Relaxed structures: Fm-3m Au(110) on Cmc21 K2S3(100)

6 cells of Au(110) on 1 of K2S3(100), with [1-1-1] along [001]; the film is strained by +3.2% and −2.0% in the plane and −0.5% along its normal. The learned potential PET-MAD placed the film on the substrate, for up to three pairs of terminations. DFT then relaxed up to 6 Å on each side of the interface, with the rest of the substrate held and the rest of the film rigid, and the same atoms of each slab alone.

The interface (Au48K20S30), relaxed in r2SCAN+rVV10:
98
Lattice="7.3464 0 0 0 9.8714 0 0 0 43.2" pbc="T T F"
S 6.411 2.922 6.96
S 2.736 6.957 6.958
K 1.833 4.072 8.308
K 5.508 5.798 8.309
S 5.129 2.711 8.562
S 1.448 7.155 8.556
K 0.076 0.631 8.798
K 3.741 9.236 8.811
S 6.176 3.322 10.271
S 2.492 6.549 10.272
S 2.518 1.7 10.528
S 6.189 8.175 10.525
K 5.321 1.024 12.24
S 1.316 2.064 12.207
K 3.693 4.239 12.198
K 0.023 5.631 12.2
S 4.992 7.804 12.206
K 1.644 8.848 12.244
S 2.488 1.582 13.875
S 6.161 8.29 13.875
S 6.161 3.354 14.184
S 2.488 6.518 14.184
K 7.337 0.734 15.847
S 4.983 2.903 15.847
K 1.631 3.902 15.847
K 5.304 5.969 15.847
S 1.31 6.968 15.847
K 3.664 9.138 15.847
S 6.161 3.354 17.511
S 2.488 6.518 17.511
S 2.488 1.582 17.82
S 6.161 8.29 17.82
K 7.268 5.68 19.392
K 5.325 1.035 19.511
S 1.302 2.032 19.483
K 3.695 4.191 19.456
S 4.947 7.822 19.469
K 1.68 8.839 19.514
S 2.56 1.69 21.135
S 2.379 6.335 21.221
S 6.067 8.287 21.186
S 6.365 3.357 21.492
S 4.885 2.936 22.878
S 1.641 7.223 22.917
K 0.188 0.52 22.959
K 1.779 3.878 23.401
K 5.897 5.971 23.364
K 3.9 9.643 23.643
S 3.01 6.57 24.44
S 5.868 2.553 24.742
Au 3.819 2.5 26.082
Au 1.634 0.843 26.151
Au 6.676 4.307 26.193
Au 4.484 7.519 26.239
Au 6.775 9.097 26.206
Au 1.75 5.785 26.32
Au 4.264 0.083 27.567
Au 1.696 3.298 27.578
Au 4.236 4.953 27.555
Au 6.75 6.64 27.611
Au 1.874 8.315 27.612
Au 6.653 1.649 27.664
Au 4.258 2.511 29.038
Au 1.839 0.878 29.095
Au 6.689 4.132 29.065
Au 1.809 5.805 29.106
Au 4.264 7.441 29.07
Au 6.73 9.053 29.123
Au 4.28 0.044 30.502
Au 6.723 1.675 30.518
Au 1.817 3.331 30.508
Au 4.268 4.962 30.496
Au 6.701 6.601 30.519
Au 1.846 8.266 30.507
Au 1.828 0.855 31.982
Au 4.277 2.501 31.982
Au 6.726 4.146 31.982
Au 1.828 5.791 31.982
Au 4.277 7.436 31.982
Au 6.726 9.082 31.982
Au 4.281 0.032 33.388
Au 6.729 1.677 33.388
Au 1.832 3.322 33.388
Au 4.281 4.968 33.388
Au 6.729 6.613 33.388
Au 1.832 8.258 33.388
Au 1.831 0.851 34.962
Au 4.28 2.496 34.962
Au 6.729 4.142 34.962
Au 1.831 5.787 34.962
Au 4.28 7.432 34.962
Au 6.729 9.077 34.962
Au 4.28 0.028 36.216
Au 6.729 1.673 36.216
Au 1.832 3.319 36.216
Au 4.28 4.964 36.216
Au 6.729 6.609 36.216
Au 1.832 8.254 36.216

The strained slab of Fm-3m Au(110) alone (Au48), relaxed in r2SCAN+rVV10:
48
Lattice="7.3464 0 0 0 9.8714 0 0 0 23.04" pbc="T T F"
Au 1.86 0.867 6.544
Au 4.316 2.523 6.545
Au 6.759 4.163 6.548
Au 1.863 5.799 6.545
Au 4.327 7.447 6.544
Au 6.766 9.091 6.546
Au 4.306 0.05 7.792
Au 6.753 1.691 7.805
Au 1.856 3.332 7.804
Au 4.303 4.986 7.81
Au 6.761 6.628 7.818
Au 1.866 8.27 7.797
Au 1.829 0.865 9.37
Au 4.278 2.51 9.37
Au 6.731 4.156 9.373
Au 1.834 5.803 9.371
Au 4.276 7.453 9.37
Au 6.725 9.095 9.372
Au 4.267 0.045 10.764
Au 6.718 1.69 10.766
Au 1.823 3.334 10.765
Au 4.272 4.981 10.765
Au 6.718 6.626 10.766
Au 1.818 8.271 10.764
Au 1.814 0.867 12.259
Au 4.263 2.512 12.259
Au 6.712 4.157 12.259
Au 1.814 5.803 12.259
Au 4.263 7.448 12.259
Au 6.712 9.093 12.259
Au 4.267 0.043 13.666
Au 6.716 1.688 13.666
Au 1.818 3.334 13.666
Au 4.267 4.979 13.666
Au 6.716 6.624 13.666
Au 1.818 8.269 13.666
Au 1.817 0.863 15.24
Au 4.266 2.508 15.24
Au 6.715 4.153 15.24
Au 1.817 5.798 15.24
Au 4.266 7.444 15.24
Au 6.715 9.089 15.24
Au 4.267 0.04 16.494
Au 6.715 1.685 16.494
Au 1.818 3.33 16.494
Au 4.267 4.975 16.494
Au 6.715 6.621 16.494
Au 1.818 8.266 16.494
